Relaxed structures: I-42d AgGaTe2(110) on Imma Zn2SnO4(010) [spinel (110)]

2 cells of AgGaTe2(110) on 2 of Zn2SnO4(010), with [1-10] along [001]; the film is strained by −0.8% and −3.1% in the plane and +1.7% along its normal. The learned potential PET-MAD placed the film on the substrate, for up to three pairs of terminations. DFT then relaxed up to 6 Å on each side of the interface, with the rest of the substrate held and the rest of the film rigid, and the same atoms of each slab alone.

The interface (20 Ag, 20 Ga, 128 O, 32 Sn, 40 Te and 64 Zn atoms), relaxed in r2SCAN+rVV10:
304
Lattice="0 8.6596 0 -11.9688 0 0 0 0 60.48" pbc="T T F"
O -10.431 4.571 7.01
O -7.521 4.571 7.008
O -4.446 4.571 7.01
O -1.537 4.571 7.008
O -10.515 8.418 7.009
O -7.44 8.416 7.01
O -4.531 8.418 7.009
O -1.456 8.416 7.01
Zn -10.473 6.496 7.247
Zn -7.479 6.494 7.245
Zn -4.488 6.496 7.247
Zn -1.495 6.494 7.245
Zn -8.977 0.754 7.44
Zn -2.993 0.754 7.44
Zn -11.968 3.574 7.44
Zn -5.983 3.574 7.44
Sn -5.984 0.033 8.4
Sn 0 0.033 8.4
Sn -8.975 4.294 8.4
Sn -2.99 4.294 8.4
O -5.986 2.065 8.586
O -0.001 2.065 8.586
O -8.978 2.263 8.586
O -2.993 2.263 8.586
O -8.976 6.356 8.559
O -2.991 6.356 8.559
O -5.984 6.633 8.559
O 0.001 6.633 8.559
O -10.578 0.06 10.047
O -7.376 0.06 10.046
O -4.593 0.06 10.047
O -1.391 0.06 10.046
O -10.368 4.268 10.046
O -7.584 4.269 10.048
O -4.384 4.268 10.046
O -1.6 4.269 10.048
Zn -10.473 2.165 10.1
Zn -7.481 2.165 10.1
Zn -4.488 2.165 10.1
Zn -1.496 2.165 10.1
Zn -5.984 5.482 10.134
Zn 0 5.482 10.134
Zn -8.976 7.506 10.133
Zn -2.992 7.506 10.133
O -5.986 2.042 11.526
O -0.002 2.042 11.526
O -8.978 2.287 11.527
O -2.993 2.287 11.527
Sn -5.984 0 11.606
Sn 0 0 11.606
Sn -8.977 4.33 11.606
Sn -2.992 4.33 11.606
O -8.977 6.368 11.712
O -2.992 6.368 11.712
O -5.984 6.622 11.712
O 0 6.622 11.712
Zn -8.977 1.222 13.165
Zn -2.992 1.222 13.165
Zn -5.984 3.108 13.165
Zn 0 3.108 13.165
O -10.376 4.335 13.165
O -7.577 4.335 13.165
O -4.391 4.335 13.165
O -1.593 4.335 13.165
Zn -10.473 6.495 13.165
Zn -7.481 6.495 13.165
Zn -4.488 6.495 13.165
Zn -1.496 6.495 13.165
O -10.57 8.654 13.165
O -7.384 8.654 13.165
O -4.585 8.654 13.165
O -1.399 8.654 13.165
O -8.977 6.368 14.618
O -2.992 6.368 14.618
O -5.984 6.622 14.618
O 0 6.622 14.618
Sn -5.984 0 14.724
Sn 0 0 14.724
Sn -8.977 4.33 14.724
Sn -2.992 4.33 14.724
O -5.984 2.038 14.83
O 0 2.038 14.83
O -8.977 2.292 14.83
O -2.992 2.292 14.83
O -10.57 0.006 16.283
O -7.384 0.006 16.283
O -4.585 0.006 16.283
O -1.399 0.006 16.283
Zn -10.473 2.165 16.283
Zn -7.481 2.165 16.283
Zn -4.488 2.165 16.283
Zn -1.496 2.165 16.283
O -10.376 4.324 16.283
O -7.577 4.324 16.283
O -4.391 4.324 16.283
O -1.593 4.324 16.283
Zn -5.984 5.552 16.283
Zn 0 5.552 16.283
Zn -8.977 7.438 16.283
Zn -2.992 7.438 16.283
O -5.984 2.038 17.736
O 0 2.038 17.736
O -8.977 2.292 17.736
O -2.992 2.292 17.736
Sn -5.984 0 17.842
Sn 0 0 17.842
Sn -8.977 4.33 17.842
Sn -2.992 4.33 17.842
O -8.977 6.368 17.948
O -2.992 6.368 17.948
O -5.984 6.622 17.948
O 0 6.622 17.948
Zn -8.977 1.222 19.401
Zn -2.992 1.222 19.401
Zn -5.984 3.108 19.401
Zn 0 3.108 19.401
O -10.376 4.335 19.401
O -7.577 4.335 19.401
O -4.391 4.335 19.401
O -1.593 4.335 19.401
Zn -10.473 6.495 19.401
Zn -7.481 6.495 19.401
Zn -4.488 6.495 19.401
Zn -1.496 6.495 19.401
O -10.57 8.654 19.401
O -7.384 8.654 19.401
O -4.585 8.654 19.401
O -1.399 8.654 19.401
O -8.977 6.368 20.854
O -2.992 6.368 20.854
O -5.984 6.622 20.854
O 0 6.622 20.854
Sn -5.984 0 20.96
Sn 0 0 20.96
Sn -8.977 4.33 20.96
Sn -2.992 4.33 20.96
O -5.984 2.038 21.065
O 0 2.038 21.065
O -8.977 2.292 21.065
O -2.992 2.292 21.065
O -10.57 0.006 22.519
O -7.384 0.006 22.519
O -4.585 0.006 22.519
O -1.399 0.006 22.519
Zn -10.473 2.165 22.519
Zn -7.481 2.165 22.519
Zn -4.488 2.165 22.519
Zn -1.496 2.165 22.519
O -10.376 4.324 22.519
O -7.577 4.324 22.519
O -4.391 4.324 22.519
O -1.593 4.324 22.519
Zn -5.984 5.552 22.519
Zn 0 5.552 22.519
Zn -8.977 7.438 22.519
Zn -2.992 7.438 22.519
O -5.984 2.038 23.972
O 0 2.038 23.972
O -8.977 2.292 23.972
O -2.992 2.292 23.972
Sn -5.984 0 24.078
Sn 0 0 24.078
Sn -8.977 4.33 24.078
Sn -2.992 4.33 24.078
O -8.977 6.368 24.183
O -2.992 6.368 24.183
O -5.984 6.622 24.183
O 0 6.622 24.183
O -10.558 0.013 25.631
O -4.585 0.005 25.623
Zn -2.997 1.211 25.634
Zn -11.933 3.097 25.643
Zn -6.014 3.141 25.593
O -7.593 4.345 25.613
O -4.374 4.322 25.646
O -1.583 4.312 25.639
Zn -10.445 6.488 25.627
Zn -7.496 6.49 25.621
Zn -4.478 6.519 25.618
Zn -1.508 6.521 25.601
O -7.405 8.655 25.615
O -1.387 0.019 25.65
Zn -8.964 1.257 25.675
O -10.352 4.32 25.652
O -11.967 6.657 26.979
O -5.98 6.673 26.989
O -2.983 6.343 27.068
O -8.983 6.353 27.113
Sn -11.922 0.018 27.195
Sn -6.027 0.035 27.176
O -6.001 2.042 27.197
Sn -8.956 4.302 27.249
Sn -2.973 4.316 27.19
O -11.949 2.028 27.332
O -8.964 2.252 27.396
O -2.955 2.258 27.369
Zn -6.029 5.481 28.506
Zn -0.168 5.468 28.466
Zn -4.553 2.196 28.57
O -10.539 4.275 28.623
O -7.503 4.311 28.607
Zn -1.436 2.232 28.743
O -4.403 4.287 28.722
Zn -2.968 7.381 28.731
O -4.487 8.658 28.665
O -7.342 0.013 28.806
O -1.69 4.316 28.79
Zn -8.849 7.386 28.769
O -1.294 8.467 28.803
O -10.456 8.647 28.784
Zn -10.371 2.13 28.881
Zn -7.45 2.383 28.944
O -5.835 1.985 30.016
O -11.437 6.311 30.093
O -5.869 6.596 30.092
O -0.047 1.754 30.166
Sn -5.804 8.651 30.244
Sn -11.833 8.265 30.262
O -9.152 2.85 30.422
Sn -3.29 4.519 30.418
O -2.856 6.424 30.448
O -8.683 6.215 30.526
Sn -10.02 4.715 30.553
O -2.633 2.627 30.655
Ga -7.056 6.146 31.45
Ga -1.077 2.337 31.645
Ag -8.162 2.031 32.266
Te -5.835 4.002 32.283
Ag -1.92 6.185 32.608
Te -11.864 4.332 32.715
Te -6.622 8.381 32.817
Te -0.614 0.014 32.892
Te -3.119 2.281 34.344
Te -9.164 6.481 34.36
Te -9.32 2.083 34.841
Ga -4.795 4.162 34.761
Te -3.44 6.402 34.867
Ga -10.63 8.472 34.922
Ag -4.696 0.217 35.048
Ag -10.56 4.488 35.463
Ag -2.217 1.847 36.86
Te -6.351 4.151 36.88
Ag -8.148 6.259 36.887
Te -0.362 8.461 36.92
Ga -7.844 2.021 37.024
Ga -1.9 6.344 37.005
Te -6.423 8.505 37.134
Te -0.546 4.128 37.228
Te -9.361 2.09 39.19
Te -3.377 6.42 39.19
Ga -10.894 4.191 39.281
Ag -4.953 4.187 39.275
Ag -10.937 8.517 39.275
Ga -4.91 8.521 39.281
Te -3.371 1.959 39.37
Te -9.356 6.289 39.37
Te -0.386 4.128 41.462
Te -6.37 8.457 41.462
Ag -7.949 2.03 41.551
Ga -1.915 2.023 41.554
Te -6.361 4.253 41.638
Ga -7.899 6.353 41.554
Ag -1.964 6.36 41.551
Te -0.376 8.583 41.638
Te -3.377 2.09 43.735
Te -9.361 6.42 43.735
Ag -10.937 4.187 43.819
Ga -4.91 4.191 43.825
Ga -10.894 8.521 43.825
Ag -4.953 8.517 43.819
Te -9.356 1.959 43.915
Te -3.371 6.289 43.915
Te -6.37 4.128 46.007
Te -0.386 8.457 46.007
Ga -7.899 2.023 46.099
Ag -1.964 2.03 46.096
Ag -7.949 6.36 46.096
Ga -1.915 6.353 46.099
Te -0.376 4.253 46.183
Te -6.361 8.583 46.183
Te -9.361 2.09 48.28
Te -3.377 6.42 48.28
Ga -10.894 4.191 48.37
Ag -4.953 4.187 48.364
Ag -10.937 8.517 48.364
Ga -4.91 8.521 48.37
Te -3.371 1.959 48.46
Te -9.356 6.289 48.46
Te -0.491 4.202 50.466
Te -6.476 8.532 50.466
Ga -1.843 1.971 50.617
Ga -7.827 6.301 50.617
Te -6.413 4.103 50.701
Te -0.429 8.432 50.701
Ag -8.352 1.979 50.915
Ag -2.368 6.308 50.915
Ag -10.404 3.997 52.209
Ag -4.42 8.326 52.209
Ga -4.375 4.32 52.3
Ga -10.359 8.649 52.3
Te -3.172 2.089 52.855
Te -9.156 6.419 52.855
Te -9.31 1.91 53.514
Te -3.325 6.24 53.514

The strained slab of I-42d AgGaTe2(110) alone (20 Ag, 20 Ga and 40 Te atoms), relaxed in r2SCAN+rVV10:
80
Lattice="0 8.6596 0 -11.9688 0 0 0 0 35.84" pbc="T T F"
Te -0.35 4.015 7.099
Te -6.333 8.345 7.098
Te -6.137 4.187 7.757
Te -0.153 8.518 7.757
Ga -1.351 2.089 8.332
Ga -7.334 6.419 8.331
Ag -7.344 1.785 8.427
Ag -1.359 6.116 8.428
Ag -11.275 4.092 9.643
Ag -5.292 8.417 9.643
Te -3.369 1.862 9.943
Te -9.352 6.195 9.942
Ga -4.792 4.065 9.99
Ga -10.776 8.397 9.989
Te -9.418 1.97 10.143
Te -3.434 6.299 10.143
Te -6.302 4.051 12.16
Te -0.318 8.382 12.159
Ga -7.886 1.988 12.271
Ag -1.895 1.968 12.288
Te -0.336 4.222 12.289
Ag -7.88 6.296 12.288
Ga -1.901 6.319 12.271
Te -6.321 8.551 12.29
Te -9.339 2.02 14.443
Te -3.354 6.35 14.443
Ga -10.872 4.121 14.534
Ag -4.93 4.117 14.528
Ag -10.915 8.447 14.528
Ga -4.888 8.451 14.534
Te -3.349 1.889 14.623
Te -9.333 6.219 14.623
Te -0.363 4.058 16.715
Te -6.348 8.387 16.715
Ag -7.926 1.96 16.804
Ga -1.893 1.953 16.807
Ga -7.877 6.282 16.807
Ag -1.942 6.29 16.804
Te -6.338 4.183 16.891
Te -0.354 8.513 16.891
Te -3.354 2.02 18.988
Te -9.339 6.35 18.988
Ag -10.915 4.117 19.072
Ga -4.888 4.121 19.079
Ag -4.93 8.447 19.072
Ga -10.872 8.451 19.079
Te -9.333 1.889 19.168
Te -3.349 6.219 19.168
Ag -1.942 1.96 21.349
Te -6.348 4.058 21.259
Ag -7.926 6.29 21.349
Te -0.363 8.387 21.259
Ga -7.877 1.953 21.352
Te -0.354 4.183 21.436
Ga -1.893 6.282 21.352
Te -6.338 8.513 21.436
Te -9.339 2.02 23.533
Te -3.354 6.35 23.533
Ga -10.872 4.121 23.623
Ag -4.93 4.117 23.617
Ag -10.915 8.447 23.617
Ga -4.888 8.451 23.623
Te -3.349 1.889 23.713
Te -9.333 6.219 23.713
Te -0.469 4.132 25.719
Te -6.453 8.462 25.719
Ga -1.82 1.901 25.87
Ga -7.805 6.231 25.87
Te -6.391 4.032 25.954
Te -0.406 8.362 25.954
Ag -8.33 1.909 26.168
Ag -2.345 6.238 26.168
Ag -10.382 3.926 27.462
Ag -4.397 8.256 27.462
Ga -4.353 4.25 27.553
Ga -10.337 8.579 27.553
Te -3.149 2.019 28.108
Te -9.134 6.349 28.108
Te -9.287 1.84 28.767
Te -3.303 6.17 28.767

The interface (20 Ag, 20 Ga, 128 O, 32 Sn, 40 Te and 64 Zn atoms), relaxed in r2SCAN+rVV10:
304
Lattice="0 8.6596 0 -11.9688 0 0 0 0 60.48" pbc="T T F"
O -11.963 2.157 6.944
O -8.974 2.173 6.939
O -5.979 2.157 6.944
O -2.989 2.173 6.939
O -8.975 6.004 7.034
O -2.99 6.004 7.034
O -11.964 6.984 7.037
O -5.98 6.984 7.037
Sn -11.966 0.271 7.181
Sn -5.982 0.271 7.181
Sn -8.976 4.059 7.179
Sn -2.991 4.059 7.179
Zn -10.467 6.497 8.419
Zn -7.476 6.492 8.418
Zn -4.483 6.497 8.419
Zn -1.492 6.492 8.418
O -10.53 0.024 8.657
O -7.42 0.022 8.654
O -4.546 0.024 8.657
O -1.435 0.022 8.654
Zn -8.974 1.258 8.672
Zn -2.99 1.258 8.672
Zn -5.984 3.07 8.676
Zn 0.001 3.07 8.676
O -10.412 4.306 8.655
O -7.54 4.306 8.656
O -4.428 4.306 8.655
O -1.555 4.306 8.656
O -8.978 6.412 9.972
O -2.993 6.412 9.972
O -5.986 6.577 9.972
O -0.001 6.577 9.972
Sn -8.976 4.396 10.196
Sn -2.992 4.396 10.196
Sn -5.984 8.593 10.195
Sn 0 8.593 10.195
O -5.984 1.984 10.31
O 0 1.984 10.31
O -8.976 2.345 10.308
O -2.991 2.345 10.308
Zn -10.47 2.163 11.726
Zn -7.478 2.166 11.727
Zn -4.486 2.163 11.726
Zn -1.494 2.166 11.727
O -10.379 4.351 11.736
O -7.573 4.352 11.736
O -4.394 4.351 11.736
O -1.589 4.352 11.736
Zn -5.984 5.582 11.695
Zn 0.001 5.582 11.695
Zn -8.976 7.408 11.696
Zn -2.992 7.408 11.696
O -10.567 8.638 11.736
O -7.386 8.639 11.736
O -4.582 8.638 11.736
O -1.402 8.639 11.736
O -5.984 2.038 13.178
O 0 2.038 13.178
O -8.977 2.292 13.178
O -2.992 2.292 13.178
Sn -5.984 0 13.284
Sn 0 0 13.284
Sn -8.977 4.33 13.284
Sn -2.992 4.33 13.284
O -8.977 6.368 13.39
O -2.992 6.368 13.39
O -5.984 6.622 13.39
O 0 6.622 13.39
Zn -8.977 1.222 14.843
Zn -2.992 1.222 14.843
Zn -5.984 3.108 14.843
Zn 0 3.108 14.843
O -10.376 4.335 14.843
O -7.577 4.335 14.843
O -4.391 4.335 14.843
O -1.593 4.335 14.843
Zn -10.473 6.495 14.843
Zn -7.481 6.495 14.843
Zn -4.488 6.495 14.843
Zn -1.496 6.495 14.843
O -10.57 8.654 14.843
O -7.384 8.654 14.843
O -4.585 8.654 14.843
O -1.399 8.654 14.843
O -8.977 6.368 16.296
O -2.992 6.368 16.296
O -5.984 6.622 16.296
O 0 6.622 16.296
Sn -5.984 0 16.402
Sn 0 0 16.402
Sn -8.977 4.33 16.402
Sn -2.992 4.33 16.402
O -5.984 2.038 16.507
O 0 2.038 16.507
O -8.977 2.292 16.507
O -2.992 2.292 16.507
O -10.57 0.006 17.961
O -7.384 0.006 17.961
O -4.585 0.006 17.961
O -1.399 0.006 17.961
Zn -10.473 2.165 17.961
Zn -7.481 2.165 17.961
Zn -4.488 2.165 17.961
Zn -1.496 2.165 17.961
O -10.376 4.324 17.961
O -7.577 4.324 17.961
O -4.391 4.324 17.961
O -1.593 4.324 17.961
Zn -5.984 5.552 17.961
Zn 0 5.552 17.961
Zn -8.977 7.438 17.961
Zn -2.992 7.438 17.961
O -5.984 2.038 19.414
O 0 2.038 19.414
O -8.977 2.292 19.414
O -2.992 2.292 19.414
Sn -5.984 0 19.52
Sn 0 0 19.52
Sn -8.977 4.33 19.52
Sn -2.992 4.33 19.52
O -8.977 6.368 19.625
O -2.992 6.368 19.625
O -5.984 6.622 19.625
O 0 6.622 19.625
Zn -8.977 1.222 21.079
Zn -2.992 1.222 21.079
Zn -5.984 3.108 21.079
Zn 0 3.108 21.079
O -10.376 4.335 21.079
O -7.577 4.335 21.079
O -4.391 4.335 21.079
O -1.593 4.335 21.079
Zn -10.473 6.495 21.079
Zn -7.481 6.495 21.079
Zn -4.488 6.495 21.079
Zn -1.496 6.495 21.079
O -10.57 8.654 21.079
O -7.384 8.654 21.079
O -4.585 8.654 21.079
O -1.399 8.654 21.079
O -8.977 6.368 22.532
O -2.992 6.368 22.532
O -5.984 6.622 22.532
O 0 6.622 22.532
Sn -5.984 0 22.638
Sn 0 0 22.638
Sn -8.977 4.33 22.638
Sn -2.992 4.33 22.638
O -5.984 2.038 22.743
O 0 2.038 22.743
O -8.977 2.292 22.743
O -2.992 2.292 22.743
O -10.57 0.006 24.197
O -7.384 0.006 24.197
O -4.585 0.006 24.197
O -1.399 0.006 24.197
Zn -10.473 2.165 24.197
Zn -7.481 2.165 24.197
Zn -4.488 2.165 24.197
Zn -1.496 2.165 24.197
O -10.376 4.324 24.197
O -7.577 4.324 24.197
O -4.391 4.324 24.197
O -1.593 4.324 24.197
Zn -5.984 5.552 24.197
Zn 0 5.552 24.197
Zn -8.977 7.438 24.197
Zn -2.992 7.438 24.197
O -11.967 2.041 25.636
O -5.981 2.038 25.65
O -8.978 2.292 25.635
O -2.993 2.286 25.636
Sn -5.979 0.008 25.771
Sn 0 0.006 25.758
Sn -8.977 4.321 25.76
Sn -2.996 4.321 25.763
O -8.978 6.359 25.838
O -3 6.364 25.832
O -11.963 6.623 25.836
O -5.984 6.63 25.844
Zn -8.975 1.164 27.245
Zn -1.503 6.499 27.242
Zn -2.985 1.174 27.261
Zn -5.965 3.131 27.284
Zn -0.025 3.135 27.258
O -10.374 4.351 27.344
O -7.57 4.357 27.296
O -4.387 4.362 27.311
O -1.605 4.364 27.308
Zn -10.464 6.508 27.255
Zn -7.487 6.512 27.259
Zn -4.493 6.493 27.263
O -10.584 8.635 27.314
O -7.373 8.634 27.309
O -1.387 8.625 27.294
O -4.601 8.631 27.362
O -8.991 6.359 28.728
O -3.002 6.374 28.705
O -11.948 6.602 28.715
O -5.986 6.627 28.745
O -5.943 2.03 28.937
O -0.013 2.063 28.909
O -8.992 2.305 28.854
O -3.02 2.288 28.869
Sn -8.949 4.344 28.904
Sn -3.003 4.351 28.945
Sn -0.007 8.636 28.936
Sn -5.997 8.639 28.965
Zn -0.05 5.151 29.885
Zn -6.052 5.205 29.986
Zn -8.963 7.704 30.133
Zn -2.907 7.654 30.102
Zn -10.451 2.086 30.153
Zn -4.453 2.199 30.247
O -7.438 0.191 30.302
O -1.455 0.154 30.272
Zn -7.508 2.139 30.263
Zn -1.554 2.132 30.271
O -7.544 4.113 30.302
O -4.498 4.199 30.322
O -1.536 4.152 30.311
O -10.531 0.151 30.351
O -4.571 0.105 30.546
O -10.443 4.143 30.492
Ga -9.843 4.441 32.302
Te -8.29 6.425 32.38
Ga -4.33 0.05 32.485
Te -3.018 6.457 32.561
Te -8.829 2.093 32.741
Te -2.832 2.112 32.67
Ag -4.547 4.2 32.833
Ag -10.202 8.301 32.87
Te -11.74 4.525 34.265
Te -5.856 0.066 34.67
Ga -1.431 6.5 34.654
Te -0.005 0.011 34.852
Ga -7.39 2.128 34.942
Te -6.116 4.383 34.998
Ag -7.679 6.744 35.044
Ag -1.306 2.436 35.05
Ag -10.768 4.149 36.833
Te -2.848 6.327 36.883
Te -8.996 2.049 37.005
Ga -4.493 4.31 37.049
Ga -10.518 8.597 37.042
Ag -4.465 8.519 37.077
Te -2.982 2.183 37.161
Te -9.128 6.418 37.256
Te -11.947 0.043 39.231
Te -5.963 4.373 39.231
Ag -7.538 2.141 39.316
Ga -1.512 2.145 39.322
Ga -7.496 6.474 39.322
Ag -1.554 6.47 39.316
Te -11.942 4.242 39.412
Te -5.957 8.572 39.412
Te -2.972 2.081 41.503
Te -8.956 6.411 41.503
Ga -10.485 4.306 41.596
Ag -4.55 4.313 41.593
Ag -10.535 8.643 41.593
Ga -4.501 8.636 41.596
Te -8.947 2.207 41.68
Te -2.962 6.536 41.68
Te -5.963 0.043 43.776
Te -11.947 4.373 43.776
Ga -7.496 2.145 43.867
Ag -1.554 2.141 43.861
Ag -7.538 6.47 43.861
Ga -1.512 6.474 43.867
Te -5.957 4.242 43.957
Te -11.942 8.572 43.957
Te -8.956 2.081 46.048
Te -2.972 6.411 46.048
Ag -10.535 4.313 46.137
Ga -4.501 4.306 46.141
Ga -10.485 8.636 46.141
Ag -4.55 8.643 46.137
Te -2.962 2.207 46.224
Te -8.947 6.536 46.224
Te -11.947 0.043 48.321
Te -5.963 4.373 48.321
Ag -7.538 2.141 48.406
Ga -1.512 2.145 48.412
Ga -7.496 6.474 48.412
Ag -1.554 6.47 48.406
Te -11.942 4.242 48.502
Te -5.957 8.572 48.502
Te -3.077 2.155 50.507
Te -9.062 6.485 50.507
Te -8.999 2.056 50.742
Ga -10.413 4.254 50.659
Te -3.015 6.386 50.742
Ga -4.429 8.584 50.659
Ag -4.954 4.262 50.956
Ag -10.938 8.591 50.956
Ag -1.022 1.95 52.25
Ag -7.006 6.279 52.25
Ga -6.961 2.273 52.341
Ga -0.977 6.603 52.341
Te -5.758 0.042 52.897
Te -11.742 4.372 52.897
Te -5.911 4.193 53.556
Te -11.896 8.523 53.556
